Relaxed structures: Ibam Ba2ZnSb2(010) on I4/mmm Ba2HfS4(001)

1 cell of Ba2ZnSb2(010) on 2 of Ba2HfS4(001), with [100] along [1-10]; the film is strained by −0.1% and −3.4% in the plane and +1.3% along its normal. The learned potential PET-MAD placed the film on the substrate, for up to three pairs of terminations. DFT then relaxed up to 6 Å on each side of the interface, with the rest of the substrate held and the rest of the film rigid, and the same atoms of each slab alone.

The interface (28 Ba, 6 Hf, 24 S, 16 Sb and 8 Zn atoms), relaxed in r2SCAN+rVV10:
82
Lattice="4.9221 4.9221 0 -4.9221 4.9221 0 0 0 64" pbc="T T F"
S -0.003 4.919 7.405
S 4.919 4.919 7.405
Ba -2.458 2.459 7.824
Ba -2.458 7.381 7.824
Hf -4.921 4.92 9.924
Hf 0.001 4.92 9.924
S 0.004 2.459 9.965
S -2.46 4.919 9.964
S 2.462 4.919 9.964
S 0.004 7.381 9.965
Ba -2.461 2.461 12.199
Ba 2.461 2.461 12.199
S 0 0 12.518
S 0 4.922 12.518
S -2.461 2.461 15.273
S 2.461 2.461 15.273
Ba 0 0 15.592
Ba 0 4.922 15.592
Hf -2.461 2.461 17.83
S 0 2.461 17.83
Hf 2.461 2.461 17.83
S -2.461 4.922 17.83
S 2.461 4.922 17.83
S 0 7.383 17.83
Ba 0 0 20.067
Ba 0 4.922 20.067
S -2.461 2.461 20.386
S 2.461 2.461 20.386
S 0 0 23.142
S 0 4.922 23.142
Ba -2.461 2.461 23.46
Ba 2.461 2.461 23.46
Hf 0.008 0.009 25.7
S -0.001 2.461 25.694
S -2.462 4.922 25.695
Hf -0.009 4.913 25.7
S 2.461 4.922 25.724
S 0 7.383 25.727
Ba 2.504 2.508 27.983
Ba 2.416 7.336 27.983
S 0.041 0.045 28.25
S -0.043 4.877 28.25
Ba 0.181 0.183 31.301
Ba -0.19 4.735 31.3
Sb 2.647 2.649 31.643
Sb 2.266 7.191 31.644
Zn 2.456 4.92 33.231
Zn -0.005 7.381 33.231
Sb 4.694 4.696 34.817
Sb 0.218 5.143 34.816
Ba 2.234 2.237 35.184
Ba -2.244 2.68 35.185
Ba 4.692 4.695 38.399
Ba 0.219 5.142 38.399
Sb 2.238 2.255 38.799
Sb -2.249 2.659 38.801
Zn -0.003 2.457 40.384
Zn -2.463 4.917 40.372
Sb -0.223 4.715 41.956
Sb -4.709 5.12 41.956
Ba 2.232 7.155 42.357
Ba -2.24 7.603 42.357
Ba 0.219 0.22 45.578
Ba -0.23 4.695 45.579
Sb 2.238 7.177 45.978
Sb -2.249 7.581 45.98
Zn 2.459 4.917 47.551
Zn -0.003 7.379 47.563
Sb 4.7 4.715 49.136
Sb 0.213 5.12 49.135
Ba 2.232 2.233 49.536
Ba -2.24 2.681 49.536
Ba 4.695 4.7 52.695
Ba 0.22 5.149 52.693
Sb 2.261 2.263 53.146
Sb -2.265 2.663 53.148
Zn 0.002 2.468 54.667
Zn -2.461 4.926 54.668
Sb 0.195 0.202 56.241
Sb -0.199 4.73 56.244
Ba 2.647 2.649 56.631
Ba 2.276 7.2 56.629

The strained slab of Ibam Ba2ZnSb2(010) alone (16 Ba, 16 Sb and 8 Zn atoms), relaxed in r2SCAN+rVV10:
40
Lattice="4.9221 4.9221 0 -4.9221 4.9221 0 0 0 38.4" pbc="T T F"
Ba 0.181 0.182 6.575
Ba -0.19 4.733 6.574
Sb 2.649 2.65 6.896
Sb 2.263 7.186 6.898
Zn 2.456 4.918 8.47
Zn -0.005 7.38 8.47
Sb 4.711 4.711 10.038
Sb 0.2 5.124 10.038
Ba 2.239 2.24 10.416
Ba -2.251 2.672 10.42
Ba 4.682 4.686 13.631
Ba 0.209 5.134 13.631
Sb 2.228 2.246 14.031
Sb -2.258 2.65 14.033
Zn -0.012 2.448 15.616
Zn -2.473 4.909 15.604
Sb -0.232 4.706 17.188
Sb -4.719 5.111 17.188
Ba 2.672 2.672 17.589
Ba 2.222 7.146 17.589
Ba 0.209 0.212 20.81
Ba -0.24 4.686 20.811
Sb 2.228 7.168 21.21
Sb -2.258 7.572 21.212
Zn 2.449 4.909 22.783
Zn -0.012 7.37 22.795
Sb 4.69 4.706 24.368
Sb 0.204 5.111 24.367
Ba 2.222 2.224 24.768
Ba -2.25 2.672 24.768
Ba 4.685 4.692 27.927
Ba 0.211 5.14 27.924
Sb 2.251 2.255 28.378
Sb -2.274 2.654 28.38
Zn -0.008 2.46 29.899
Zn -2.471 4.917 29.9
Sb 0.186 0.193 31.473
Sb -0.208 4.721 31.476
Ba 2.637 2.641 31.863
Ba 2.266 7.191 31.861
